Relaxed structures: R-3m Y2C(10-14) on P4/mmm TiAlN2(001) [rock salt (100)]

4 cells of Y2C(10-14) on 13 of TiAlN2(001), with [04-4-1] along [320]; the film is strained by +3.2% and +0.9% in the plane and −1.5% along its normal. The learned potential PET-MAD placed the film on the substrate, for up to three pairs of terminations. DFT then relaxed up to 6 Å on each side of the interface, with the rest of the substrate held and the rest of the film rigid, and the same atoms of each slab alone.

The interface (39 Al, 20 C, 78 N, 39 Ti and 40 Y atoms), relaxed in r2SCAN+rVV10:
216
Lattice="-8.7701 -5.8468 0 5.8468 -8.7701 0 0 0 38.4" pbc="T T F"
N -2.928 -11.694 7.626
N -0.005 -11.694 7.626
N -5.852 -8.771 7.626
N -2.929 -8.771 7.626
N -0.005 -8.771 7.626
N 2.918 -8.771 7.626
N 5.842 -8.771 7.626
N -5.852 -5.847 7.626
N -2.928 -5.847 7.626
N -0.005 -5.847 7.626
N 2.918 -5.847 7.626
N -2.928 -2.924 7.626
N -0.005 -2.924 7.626
Ti -1.467 -13.156 7.676
Ti -4.39 -10.233 7.676
Ti -1.467 -10.233 7.676
Ti 1.457 -10.233 7.676
Ti -7.313 -7.31 7.676
Ti -4.39 -7.31 7.676
Ti -1.467 -7.31 7.676
Ti 1.457 -7.31 7.676
Ti 4.38 -7.31 7.676
Ti -4.39 -4.386 7.676
Ti -1.467 -4.386 7.676
Ti 1.457 -4.386 7.676
Ti -1.467 -1.463 7.676
N -1.463 -13.155 9.683
Al -2.923 -11.693 9.683
Al 0 -11.693 9.683
N -4.386 -10.232 9.683
N -1.463 -10.232 9.683
N 1.461 -10.232 9.683
Al -5.846 -8.77 9.683
Al -2.923 -8.77 9.683
Al 0 -8.77 9.683
Al 2.924 -8.77 9.683
N -7.31 -7.308 9.683
N -4.386 -7.308 9.683
N -1.463 -7.308 9.683
N 1.461 -7.308 9.683
N 4.384 -7.308 9.683
Al -5.846 -5.847 9.683
Al -2.923 -5.847 9.683
Al 0 -5.847 9.683
Al 2.924 -5.847 9.683
N -4.386 -4.385 9.683
N -1.463 -4.385 9.683
N 1.461 -4.385 9.683
Al -2.923 -2.923 9.683
Al 0 -2.923 9.683
N -1.463 -1.462 9.683
Al 0 0 9.683
Ti -1.462 -13.155 11.763
N -2.923 -11.694 11.763
N 0 -11.694 11.763
Ti -4.385 -10.232 11.763
Ti -1.462 -10.232 11.763
Ti 1.462 -10.232 11.763
N -5.847 -8.77 11.763
N -2.923 -8.77 11.763
N 0 -8.77 11.763
N 2.923 -8.77 11.763
Ti -7.308 -7.308 11.763
Ti -4.385 -7.308 11.763
Ti -1.462 -7.308 11.763
Ti 1.462 -7.308 11.763
Ti 4.385 -7.308 11.763
N -5.847 -5.847 11.763
N -2.923 -5.847 11.763
N 0 -5.847 11.763
N 2.923 -5.847 11.763
Ti -4.385 -4.385 11.763
Ti -1.462 -4.385 11.763
Ti 1.462 -4.385 11.763
N -2.923 -2.923 11.763
N 0 -2.923 11.763
Ti -1.462 -1.462 11.763
N 0 0 11.763
N 1.457 -10.251 13.796
N -1.478 -10.234 13.828
Al -0.045 -8.757 13.818
Al 2.961 -8.783 13.816
N -1.466 -7.296 13.85
N 1.458 -7.29 13.795
N 4.402 -7.306 13.823
N -1.459 -1.476 13.845
N -1.446 -13.175 13.861
Al -2.922 -11.691 13.873
Al -0.012 -11.75 13.875
N -4.394 -10.212 13.865
Al -5.85 -8.71 13.938
Al -2.986 -8.731 13.878
N -7.293 -7.311 13.864
N -4.398 -7.305 13.86
Al -8.707 -5.884 13.868
Al -5.836 -5.909 13.93
Al -2.946 -5.862 13.899
Al -0.028 -5.801 13.879
Al 2.936 -5.787 13.877
N -4.392 -4.403 13.874
N -1.463 -4.388 13.865
N 1.467 -4.368 13.873
Al -2.899 -2.971 13.879
Al 0.022 -2.914 13.892
Ti 1.434 -10.231 15.817
N -0.017 -8.754 15.817
N 2.934 -8.783 15.794
Ti 1.462 -7.309 15.811
N -2.918 -11.701 15.882
N -0.024 -11.712 15.893
Ti -1.51 -10.171 15.905
N -2.951 -8.734 15.903
Ti 4.445 -7.373 15.891
N -8.745 -5.882 15.883
N -2.925 -5.845 15.887
N 0.02 -5.823 15.934
N 2.948 -5.83 15.873
N -2.948 -2.943 15.92
N -0.007 -2.929 15.88
Ti -1.446 -13.256 16.023
Ti -4.38 -10.137 16.042
N -5.842 -8.723 16.013
Ti -1.519 -7.3 15.995
N -5.844 -5.898 16.028
Ti -4.397 -4.475 16.029
Ti 1.468 -4.289 16.034
Ti -1.406 -1.474 15.974
Ti -1.461 -4.386 16.115
Ti -7.357 -7.33 16.327
Ti -4.343 -7.286 16.365
Al 2.854 -8.745 17.742
Al -2.898 -11.712 17.832
Al 0.06 -8.791 17.8
Al 2.952 -5.947 17.841
Al -0.026 -11.591 17.907
N 1.371 -10.144 17.877
N 1.56 -7.39 17.87
Al 0.215 -5.98 17.9
Al -3.127 -2.805 17.862
N -1.418 -10.215 18.024
N 4.332 -7.342 18.001
N -1.489 -12.977 18.134
N -4.323 -10.471 18.128
N -1.841 -1.402 18.148
N -1.101 -7.35 18.153
N 1.525 -4.671 18.201
N -1.495 -4.369 18.205
N -4.441 -4.088 18.238
N -4.012 -7.156 18.405
N 1.019 -1.567 18.368
Al -2.88 -14.188 18.692
Al -2.967 -9.251 18.724
Al -2.324 -6.13 18.83
Al -5.288 -5.644 18.842
Al -0.648 -2.643 18.835
Al -6.575 -8.916 18.892
Y -4.546 -11.329 20.522
Y 3.59 -9.327 20.614
C -3.179 -13.759 20.688
Y -1.37 -12.043 20.714
C -2.8 -9.624 20.724
Y -3.197 -3.962 20.741
Y -0.733 -8.247 20.813
C -2.078 -6.104 20.838
C -1.006 -2.627 20.817
Y -4.073 -7.568 20.857
Y -7.713 -7.023 20.932
Y 0.158 -4.774 20.867
Y -3.232 -13.561 23.114
C -1.248 -12.037 23.183
Y -2.553 -9.892 23.157
C -0.544 -8.377 23.215
Y -1.816 -6.2 23.247
Y -1.013 -2.586 23.23
Y 0.787 -10.537 23.271
C -7.751 -6.946 23.314
Y 1.544 -6.916 23.309
C 0.249 -4.761 23.257
Y -6.466 -9.131 23.378
Y -5.755 -5.398 23.354
Y -1.132 -12.059 25.701
Y -0.401 -8.405 25.701
Y -7.71 -6.944 25.701
Y 0.329 -4.751 25.701
C 0.888 -10.571 25.778
C -6.421 -9.11 25.778
C 1.619 -6.917 25.778
C -5.69 -5.455 25.778
Y -5.131 -11.277 25.86
Y 2.908 -9.084 25.86
Y -4.4 -7.623 25.86
Y -3.669 -3.968 25.86
C -5.07 -11.286 28.315
Y 0.943 -10.588 28.255
Y -3.054 -9.794 28.3
Y -6.366 -9.126 28.255
C 2.969 -9.093 28.315
C -4.339 -7.631 28.315
Y 4.986 -7.601 28.3
Y 1.674 -6.934 28.255
Y -2.323 -6.139 28.3
Y -5.635 -5.472 28.255
C -3.608 -3.977 28.315
Y -1.592 -2.485 28.3
C -3.611 -13.489 30.677
Y -4.931 -11.321 30.719
C -2.88 -9.835 30.677
Y 3.108 -9.128 30.719
Y -4.201 -7.667 30.719
C -2.15 -6.181 30.677
Y -3.47 -4.012 30.719
C -1.419 -2.526 30.677
Y -1.728 -11.966 30.855
Y -0.997 -8.312 30.855
Y -0.266 -4.657 30.855
Y 0.465 -1.003 30.855

The strained slab of R-3m Y2C(10-14) alone (20 C and 40 Y atoms), relaxed in r2SCAN+rVV10:
60
Lattice="-8.7701 -5.8468 0 5.8468 -8.7701 0 0 0 24" pbc="T T F"
Y -4.673 -11.379 6.925
Y 3.366 -9.187 6.925
Y -3.942 -7.725 6.925
Y -3.212 -4.071 6.926
C -3.509 -13.511 7.114
Y -1.475 -12.016 7.069
C -2.778 -9.857 7.114
Y -0.744 -8.361 7.069
Y -8.052 -6.899 7.069
C -2.047 -6.202 7.114
Y -0.013 -4.706 7.069
C -1.316 -2.548 7.114
Y -3.343 -13.543 9.481
C -1.306 -12.05 9.463
Y 0.748 -10.561 9.537
Y -2.612 -9.889 9.481
Y -6.561 -9.1 9.537
C -0.575 -8.395 9.463
C -7.883 -6.934 9.463
Y 1.478 -6.907 9.536
Y -1.881 -6.235 9.481
Y -5.83 -5.446 9.537
C 0.156 -4.741 9.463
Y -1.151 -2.58 9.481
Y -1.195 -12.067 11.928
Y -0.465 -8.413 11.928
Y -7.773 -6.951 11.928
Y 0.266 -4.758 11.928
C 0.825 -10.579 12.006
C -6.484 -9.117 12.006
C 1.556 -6.925 12.006
C -5.753 -5.463 12.006
Y 2.845 -9.092 12.087
Y -4.464 -7.63 12.087
Y 3.576 -5.437 12.087
Y -3.733 -3.976 12.087
C -5.133 -11.293 14.543
Y 0.88 -10.595 14.482
Y -3.117 -9.801 14.527
Y -6.429 -9.134 14.482
C 2.906 -9.1 14.543
C -4.402 -7.639 14.543
Y 4.923 -7.609 14.527
Y 1.61 -6.941 14.482
Y -2.386 -6.147 14.527
Y -5.698 -5.479 14.482
C -3.672 -3.985 14.543
Y -1.655 -2.493 14.527
Y -4.995 -11.328 16.947
C -2.944 -9.842 16.904
Y 3.045 -9.136 16.947
Y -4.264 -7.674 16.947
C 5.096 -7.65 16.904
C -2.213 -6.188 16.904
Y -3.533 -4.02 16.947
C -1.482 -2.534 16.904
Y -1.791 -11.973 17.082
Y -1.06 -8.319 17.082
Y -0.329 -4.665 17.082
Y 0.402 -1.011 17.082

The interface (39 Al, 20 C, 78 N, 39 Ti and 40 Y atoms), relaxed in r2SCAN+rVV10:
216
Lattice="-8.7701 -5.8468 0 5.8468 -8.7701 0 0 0 38.4" pbc="T T F"
N -1.466 -13.155 7.578
N -4.39 -10.231 7.578
N -1.466 -10.231 7.578
N 1.457 -10.231 7.578
N -7.313 -7.308 7.578
N -4.39 -7.308 7.578
N -1.466 -7.308 7.578
N 1.457 -7.308 7.578
N 4.38 -7.308 7.578
N -4.39 -4.385 7.578
N -1.466 -4.385 7.578
N 1.457 -4.385 7.578
N -1.466 -1.461 7.578
Al -2.924 -14.614 7.665
Al -2.924 -11.691 7.665
Al 0 -11.691 7.665
Al -5.847 -8.768 7.665
Al -2.924 -8.768 7.665
Al 0 -8.768 7.665
Al 2.923 -8.768 7.665
Al -5.847 -5.844 7.665
Al -2.924 -5.844 7.665
Al 0 -5.844 7.665
Al 2.923 -5.844 7.665
Al -2.924 -2.921 7.665
Al 0 -2.921 7.665
Ti -1.462 -13.155 9.737
N -2.924 -11.694 9.743
N -0.001 -11.694 9.743
Ti -4.385 -10.232 9.737
Ti -1.462 -10.232 9.737
Ti 1.461 -10.232 9.737
N -5.847 -8.77 9.743
N -2.924 -8.77 9.743
N -0.001 -8.77 9.743
N 2.923 -8.77 9.743
Ti -7.309 -7.309 9.737
Ti -4.385 -7.309 9.737
Ti -1.462 -7.309 9.737
Ti 1.461 -7.309 9.737
Ti 4.385 -7.309 9.737
N -5.847 -5.847 9.743
N -2.924 -5.847 9.743
N -0.001 -5.847 9.743
N 2.923 -5.847 9.743
Ti -4.386 -4.385 9.737
Ti -1.462 -4.385 9.737
Ti 1.461 -4.385 9.737
N -2.924 -2.924 9.743
N -0.001 -2.924 9.743
Ti -1.462 -1.462 9.737
N -0.001 0 9.743
N -1.462 -13.155 11.821
Al -2.923 -11.694 11.821
Al 0 -11.694 11.821
N -4.385 -10.232 11.821
N -1.462 -10.232 11.821
N 1.462 -10.232 11.821
Al -5.847 -8.77 11.821
Al -2.923 -8.77 11.821
Al 0 -8.77 11.821
Al 2.923 -8.77 11.821
N -7.308 -7.308 11.821
N -4.385 -7.308 11.821
N -1.462 -7.308 11.821
N 1.462 -7.308 11.821
N 4.385 -7.308 11.821
Al -5.847 -5.847 11.821
Al -2.923 -5.847 11.821
Al 0 -5.847 11.821
Al 2.923 -5.847 11.821
N -4.385 -4.385 11.821
N -1.462 -4.385 11.821
N 1.462 -4.385 11.821
Al -2.923 -2.923 11.821
Al 0 -2.923 11.821
N -1.462 -1.462 11.821
Al 0 0 11.821
Ti -1.474 -13.132 13.925
N -2.926 -11.694 13.909
N 0.004 -11.682 13.881
Ti -4.382 -10.257 13.93
Ti -1.431 -10.223 13.944
Ti 1.456 -10.218 13.936
N -5.849 -8.781 13.893
N -2.9 -8.772 13.905
N 0.011 -8.767 13.87
N 2.91 -8.771 13.883
N 5.824 -8.77 13.907
Ti -7.332 -7.317 13.912
Ti -4.361 -7.311 13.904
Ti -1.413 -7.304 13.948
Ti 1.461 -7.317 13.938
Ti 4.352 -7.317 13.947
N 0.005 -5.851 13.877
N 2.917 -5.859 13.881
N -5.845 -5.839 13.888
N -2.908 -5.84 13.908
Ti -1.451 -4.38 13.933
Ti 1.451 -4.426 13.917
Ti -4.371 -4.337 13.909
N -2.926 -2.917 13.882
N -0.01 -2.93 13.896
Ti -1.504 -1.469 13.947
Al -5.878 -8.859 15.925
N -7.371 -7.338 15.903
N -4.332 -7.309 15.895
Al -5.813 -5.758 15.89
N -1.483 -13.131 15.968
Al -2.932 -11.698 16.021
N -4.372 -10.258 15.983
N -1.427 -10.209 16.048
Al -2.837 -8.756 15.991
Al 5.761 -8.796 15.999
N 4.338 -7.332 16.049
Al -2.886 -5.772 16.008
N -1.439 -4.379 16.046
N 1.465 -4.426 16.005
N -4.386 -4.34 15.97
N -1.525 -1.471 16.046
Al 0.042 -11.643 16.149
N 1.443 -10.216 16.073
N -1.39 -7.307 16.057
N 1.47 -7.316 16.088
Al -0.01 -2.982 16.052
Al 2.846 -8.778 16.227
Al 0.08 -5.86 16.205
Al 2.877 -5.895 16.176
Al -3.009 -2.911 16.171
Al 0.062 -8.752 16.259
Ti -4.392 -7.292 17.825
N -5.872 -5.886 17.791
N -5.798 -8.722 17.867
Ti -7.246 -7.307 17.874
Ti -1.493 -13.236 17.997
N -2.926 -11.711 18.038
Ti -4.354 -10.171 18.034
N -2.942 -5.852 17.968
N -2.947 -8.708 18.057
N 0.03 -2.889 18.062
N 0.013 -0.058 18.054
N -0.059 -11.755 18.165
Ti -1.566 -10.215 18.225
Ti 4.466 -7.353 18.242
Ti -1.494 -7.234 18.234
N 2.984 -5.805 18.202
Ti -1.457 -4.368 18.197
N -2.984 -3.002 18.224
Ti -1.517 -1.516 18.182
N 2.91 -8.809 18.274
N -0.022 -8.745 18.293
N 0.044 -5.77 18.268
Ti -4.506 -4.572 18.475
Ti 1.574 -4.223 18.512
Ti 1.366 -10.338 18.637
Ti 1.515 -7.238 18.653
C -4.839 -5.12 20.462
Y 0.521 -1.815 20.495
Y -0.617 -12.017 20.592
C 1.874 -3.777 20.562
C 1.261 -10.487 20.713
Y -4.012 -7.456 20.727
C 1.592 -7.139 20.736
Y 3.509 -5.554 20.709
Y 3.126 -8.949 20.827
Y -0.285 -8.674 20.77
Y 0.077 -5.343 20.82
Y -3.075 -3.588 20.88
Y -5.36 -5.402 22.945
Y -6.26 -9.163 22.976
C -4.159 -7.622 23.065
C -4.934 -11.272 23.214
Y 1.205 -10.562 23.231
Y -3.577 -13.422 23.326
Y -2.916 -9.815 23.285
C 3.209 -9.058 23.308
Y 1.846 -6.977 23.257
C -3.346 -3.928 23.306
Y -2.143 -6.127 23.386
Y -1.341 -2.458 23.438
Y -4.806 -11.276 25.709
Y 3.234 -9.084 25.709
Y -4.075 -7.622 25.709
Y -3.344 -3.967 25.709
C -3.516 -13.442 25.786
C -2.785 -9.788 25.786
C -2.054 -6.134 25.786
C -1.324 -2.479 25.786
Y -1.496 -11.955 25.868
Y -0.765 -8.301 25.868
Y -8.074 -6.839 25.868
Y -0.034 -4.646 25.868
Y -3.461 -13.459 28.263
C -1.435 -11.964 28.323
Y 0.582 -10.472 28.308
Y -2.73 -9.804 28.263
C -0.704 -8.309 28.323
C -8.012 -6.848 28.323
Y 1.313 -6.818 28.308
Y -2 -6.15 28.263
Y -5.996 -5.356 28.308
C 0.027 -4.655 28.323
Y 2.043 -3.163 28.308
Y -1.269 -2.496 28.263
Y -1.296 -11.999 30.727
C 0.755 -10.513 30.684
C -6.554 -9.051 30.684
Y -0.565 -8.345 30.727
Y -7.874 -6.883 30.727
C 1.486 -6.859 30.684
C -5.823 -5.397 30.684
Y 0.165 -4.691 30.727
Y 2.638 -8.99 30.862
Y -4.67 -7.528 30.862
Y 3.369 -5.336 30.862
Y -3.939 -3.874 30.862
